Relaxed crystal structures

Rb2ZrS4 (Pbca), relaxed in r2SCAN+rVV10:
{"group": "Pbca", "cell": {"a": 6.737, "b": 23.555, "c": 9.762}, "sites": [["Rb", "8c", 0.0445, 0.1981, 0.0658], ["Rb", "8c", 0.1925, 0.5346, 0.3561], ["Zr", "8c", 0.038, 0.1316, 0.6722], ["S", "8c", 0.0487, 0.1589, 0.4138], ["S", "8c", 0.1295, 0.5877, 0.0414], ["S", "8c", 0.1483, 0.5678, 0.6687], ["S", "8c", 0.222, 0.7041, 0.7651]]}

Ra2ZrSe4 (I4/mmm), relaxed in r2SCAN+rVV10:
{"group": "I4/mmm", "cell": {"a": 5.201, "c": 16.778}, "sites": [["Ra", "4e", 0, 0, 0.3582], ["Zr", "2a", 0, 0, 0], ["Se", "4c", 0, 0.5, 0], ["Se", "4e", 0, 0, 0.1622]]}

Ra4ZrSe6 (R-3c), relaxed in r2SCAN+rVV10:
{"group": "R-3c", "cell": {"a": 12.712, "c": 15.926}, "sites": [["Ra", "18e", 0.3727, 0, 0.25], ["Ra", "6a", 0, 0, 0.25], ["Zr", "6b", 0, 0, 0], ["Se", "36f", 0.1874, 0.0264, 0.0992]]}

Ra2ZrTe4 (I4/mmm), relaxed in r2SCAN+rVV10:
{"group": "I4/mmm", "cell": {"a": 5.575, "c": 17.917}, "sites": [["Ra", "4e", 0, 0, 0.3594], ["Zr", "2a", 0, 0, 0], ["Te", "4c", 0, 0.5, 0], ["Te", "4e", 0, 0, 0.1647]]}

Ga2ZrSe4 (R3m), relaxed in r2SCAN+rVV10:
{"group": "R3m", "cell": {"a": 3.771, "c": 42.52}, "sites": [["Zr", "3a", 0, 0, 0], ["Ga", "3a", 0, 0, 0.1376], ["Ga", "3a", 0, 0, 0.1948], ["Se", "3a", 0, 0, 0.7038], ["Se", "3a", 0, 0, 0.2962], ["Se", "3a", 0, 0, 0.4439], ["Se", "3a", 0, 0, 0.5552]]}

Ba2ZrSe4 (P42/ncm), relaxed in r2SCAN+rVV10:
{"group": "P4_2/ncm", "origin": 2, "cell": {"a": 7.368, "c": 16.176}, "sites": [["Ba", "8i", 0.9851, 0.9851, 0.3597], ["Zr", "4d", 0, 0, 0], ["Se", "4a", 0.75, 0.25, 0], ["Se", "4e", 0.25, 0.25, 0.9792], ["Se", "8i", 0.0302, 0.0302, 0.1655]]}

Pb2ZrS4 (I4/mmm), relaxed in r2SCAN+rVV10:
{"group": "I4/mmm", "cell": {"a": 4.932, "c": 14.779}, "sites": [["Pb", "4e", 0, 0, 0.3572], ["Zr", "2a", 0, 0, 0], ["S", "4c", 0, 0.5, 0], ["S", "4e", 0, 0, 0.1733]]}

Ba2ZrTe4 (Pbam), relaxed in r2SCAN+rVV10:
{"group": "Pbam", "cell": {"a": 8.607, "b": 13.488, "c": 4.56}, "sites": [["Ba", "4h", 0.0911, 0.3238, 0.5], ["Zr", "2a", 0, 0, 0], ["Te", "4h", 0.213, 0.0556, 0.5], ["Te", "4g", 0.3779, 0.3024, 0]]}

Ra2ZrSe4 (I4/mmm), relaxed in r2SCAN:
{"group": "I4/mmm", "cell": {"a": 5.229, "c": 16.862}, "sites": [["Ra", "4e", 0, 0, 0.3582], ["Zr", "2a", 0, 0, 0], ["Se", "4c", 0, 0.5, 0], ["Se", "4e", 0, 0, 0.1616]]}

Ra2ZrSe4 (Pbam), relaxed in r2SCAN+rVV10:
{"group": "Pbam", "cell": {"a": 8.236, "b": 12.871, "c": 4.309}, "sites": [["Ra", "4h", 0.0839, 0.3242, 0.5], ["Zr", "2a", 0, 0, 0], ["Se", "4h", 0.2042, 0.0549, 0.5], ["Se", "4g", 0.377, 0.3109, 0]]}

Ra2ZrSe4 (Pnma), relaxed in r2SCAN+rVV10:
{"group": "Pnma", "cell": {"a": 9.749, "b": 7.375, "c": 13.37}, "sites": [["Ra", "4c", 0.6246, 0.25, 0.4254], ["Ra", "4c", -0.0234, 0.25, 0.6741], ["Zr", "4c", 0.2221, 0.25, 0.4267], ["Se", "4c", 0.9652, 0.25, 0.41], ["Se", "4c", 0.3136, 0.25, 0.6022], ["Se", "8d", 0.3335, 0.9849, 0.3461]]}
